Relaxed structures: Im-3m Li(110) on P-3m1 Sb2Te(0001)

15 cells of Li(110) on 8 of Sb2Te(0001), with [3-3-5] along [5-4-10]; the film is strained by +1.4% and −0.6% in the plane and +0.2% along its normal. The learned potential PET-MAD placed the film on the substrate, for up to three pairs of terminations. DFT then relaxed up to 6 Å on each side of the interface, with the rest of the substrate held and the rest of the film rigid, and the same atoms of each slab alone.

The interface (Li75Sb48Te24), relaxed in r2SCAN+rVV10:
147
Lattice="-2.1579 11.2126 0 -10.7893 -3.7375 0 0 0 40.32" pbc="T T F"
Te -10.789 -1.245 6.751
Te -6.473 -1.245 6.751
Te -8.631 2.493 6.751
Te -4.315 2.493 6.751
Te -10.789 6.23 6.751
Te -6.473 6.23 6.751
Te -2.158 6.23 6.751
Te -4.315 9.968 6.751
Sb -8.627 -2.487 8.43
Sb -10.785 1.251 8.43
Sb -6.469 1.251 8.43
Sb -2.153 1.251 8.43
Sb -8.627 4.988 8.43
Sb -4.311 4.988 8.43
Sb -6.469 8.726 8.43
Sb -2.153 8.726 8.43
Te -8.631 0.002 10.393
Te -4.315 0.002 10.393
Te 0.001 0.002 10.393
Te -10.789 3.739 10.393
Te -6.473 3.739 10.393
Te -2.157 3.739 10.393
Te -8.631 7.477 10.393
Te -4.315 7.477 10.393
Sb -10.789 -1.246 12.312
Sb -6.474 -1.246 12.312
Sb -8.632 2.492 12.312
Sb -4.316 2.492 12.312
Sb -10.789 6.229 12.312
Sb -6.474 6.229 12.312
Sb -2.158 6.229 12.312
Sb -4.316 9.967 12.312
Te -8.632 -2.492 14.002
Te -10.789 1.246 14.002
Te -6.474 1.246 14.002
Te -2.158 1.246 14.002
Te -8.631 4.983 14.002
Te -4.316 4.983 14.002
Te -6.474 8.721 14.002
Te -2.158 8.721 14.002
Sb -8.632 0 16.553
Sb -4.316 0 16.553
Sb 0 0 16.553
Sb -10.789 3.738 16.553
Sb -6.474 3.737 16.553
Sb -2.158 3.737 16.553
Sb -8.632 7.475 16.553
Sb -4.316 7.475 16.553
Sb -10.785 -1.261 18.06
Sb -6.471 -1.248 18.105
Sb -8.616 2.497 18.061
Sb -4.302 2.473 18.112
Sb -10.768 6.229 18.111
Sb -6.466 6.233 18.082
Sb -2.164 6.234 18.109
Sb -4.316 9.96 18.083
Sb -10.78 1.239 20.107
Sb -2.154 1.246 20.207
Sb -8.628 4.981 20.204
Sb -6.48 8.723 20.238
Sb -8.708 -2.542 20.337
Sb -6.468 1.336 20.324
Sb -4.335 5.05 20.261
Sb -2.23 8.706 20.255
Sb -10.804 3.687 21.669
Sb -2.116 3.779 21.684
Sb -8.667 0.027 21.801
Sb -4.309 0.019 21.788
Sb -8.642 7.457 21.794
Sb -4.331 7.484 21.889
Sb -6.429 3.791 21.983
Sb -2.179 11.136 21.996
Li -2.111 1.602 23.4
Li -8.945 4.748 23.431
Li -11.111 1.451 23.492
Li -6.702 -1.118 23.71
Li -3.584 4.987 23.679
Li -1.788 8.103 23.67
Li -9.933 -1.419 23.921
Li -8.039 1.826 23.934
Li -5.032 1.913 23.902
Li -10.648 7.152 23.905
Li -3.672 -0.963 24.245
Li -7.475 7.392 24.25
Li -6.325 4.598 24.522
Li -4.539 7.612 24.538
Li -2.832 10.654 24.532
Li -10.232 3.005 26.113
Li -1.256 3.618 26.093
Li -7.604 -2.539 26.392
Li -9.004 0.21 26.363
Li -5.923 0.383 26.39
Li -4.259 3.452 26.441
Li -11.587 5.695 26.438
Li -2.475 6.416 26.373
Li -2.834 0.763 26.455
Li -8.55 5.809 26.459
Li -10.579 -2.686 26.59
Li -7.28 3.036 26.591
Li -6.772 8.895 26.603
Li -5.553 6.173 26.685
Li -3.808 9.199 26.691
Li -9.804 -1.316 28.944
Li -6.783 -1.066 28.944
Li -3.762 -0.817 28.944
Li -11.099 1.425 28.944
Li -8.078 1.674 28.944
Li -5.057 1.924 28.944
Li -2.036 2.173 28.944
Li -9.373 4.415 28.944
Li -6.352 4.664 28.944
Li -3.331 4.914 28.944
Li -10.667 7.156 28.944
Li -7.646 7.405 28.944
Li -4.625 7.654 28.944
Li -1.604 7.904 28.944
Li -2.899 10.644 28.944
Li -10.664 -2.806 31.364
Li -7.643 -2.557 31.364
Li -8.938 0.184 31.364
Li -5.917 0.433 31.364
Li -2.896 0.682 31.364
Li -10.232 2.925 31.364
Li -7.212 3.174 31.364
Li -4.191 3.423 31.364
Li -1.169 3.672 31.364
Li -11.527 5.666 31.364
Li -8.506 5.915 31.364
Li -5.485 6.164 31.364
Li -2.464 6.413 31.364
Li -6.78 8.905 31.364
Li -3.759 9.154 31.364
Li -9.816 -1.297 33.73
Li -6.795 -1.048 33.73
Li -3.774 -0.799 33.73
Li -11.111 1.444 33.73
Li -8.09 1.693 33.73
Li -5.069 1.942 33.73
Li -2.048 2.191 33.73
Li -9.385 4.434 33.73
Li -6.364 4.683 33.73
Li -3.343 4.932 33.73
Li -10.679 7.175 33.73
Li -7.658 7.424 33.73
Li -4.637 7.673 33.73
Li -1.616 7.922 33.73
Li -2.911 10.663 33.73

The strained slab of Im-3m Li(110) alone (Li75), relaxed in r2SCAN+rVV10:
75
Lattice="-2.1579 11.2126 0 -10.7893 -3.7375 0 0 0 23.04" pbc="T T F"
Li -9.815 -1.303 6.737
Li -6.794 -1.054 6.737
Li -3.773 -0.804 6.737
Li -11.11 1.438 6.737
Li -8.089 1.687 6.737
Li -5.068 1.936 6.737
Li -2.047 2.186 6.737
Li -9.384 4.428 6.737
Li -6.363 4.677 6.737
Li -3.342 4.927 6.737
Li -10.678 7.169 6.737
Li -7.657 7.418 6.737
Li -4.636 7.667 6.737
Li -1.616 7.917 6.737
Li -2.91 10.657 6.737
Li -10.664 -2.811 9.101
Li -7.643 -2.562 9.101
Li -8.938 0.179 9.101
Li -5.917 0.428 9.101
Li -2.896 0.677 9.101
Li -10.233 2.92 9.101
Li -7.212 3.169 9.101
Li -4.191 3.418 9.101
Li -1.17 3.667 9.101
Li -11.527 5.661 9.101
Li -8.507 5.91 9.101
Li -5.486 6.159 9.101
Li -2.465 6.408 9.101
Li -6.78 8.9 9.101
Li -3.759 9.149 9.101
Li -9.802 -1.323 11.517
Li -6.781 -1.074 11.517
Li -3.76 -0.824 11.517
Li -11.097 1.418 11.517
Li -8.076 1.667 11.517
Li -5.055 1.916 11.517
Li -2.034 2.166 11.517
Li -9.371 4.408 11.517
Li -6.349 4.657 11.517
Li -3.329 4.906 11.517
Li -10.665 7.149 11.517
Li -7.644 7.398 11.517
Li -4.623 7.647 11.517
Li -1.602 7.897 11.517
Li -2.897 10.637 11.517
Li -10.662 -2.813 13.937
Li -7.641 -2.564 13.937
Li -8.936 0.177 13.937
Li -5.915 0.426 13.937
Li -2.894 0.675 13.937
Li -10.23 2.918 13.937
Li -7.209 3.167 13.937
Li -4.188 3.416 13.937
Li -1.167 3.665 13.937
Li -11.525 5.659 13.937
Li -8.504 5.908 13.937
Li -5.483 6.157 13.937
Li -2.462 6.406 13.937
Li -6.778 8.898 13.937
Li -3.757 9.147 13.937
Li -9.814 -1.304 16.303
Li -6.793 -1.055 16.303
Li -3.772 -0.806 16.303
Li -11.109 1.437 16.303
Li -8.088 1.686 16.303
Li -5.067 1.935 16.303
Li -2.046 2.184 16.303
Li -9.382 4.427 16.303
Li -6.361 4.676 16.303
Li -3.34 4.925 16.303
Li -10.677 7.168 16.303
Li -7.656 7.417 16.303
Li -4.635 7.666 16.303
Li -1.614 7.915 16.303
Li -2.909 10.656 16.303
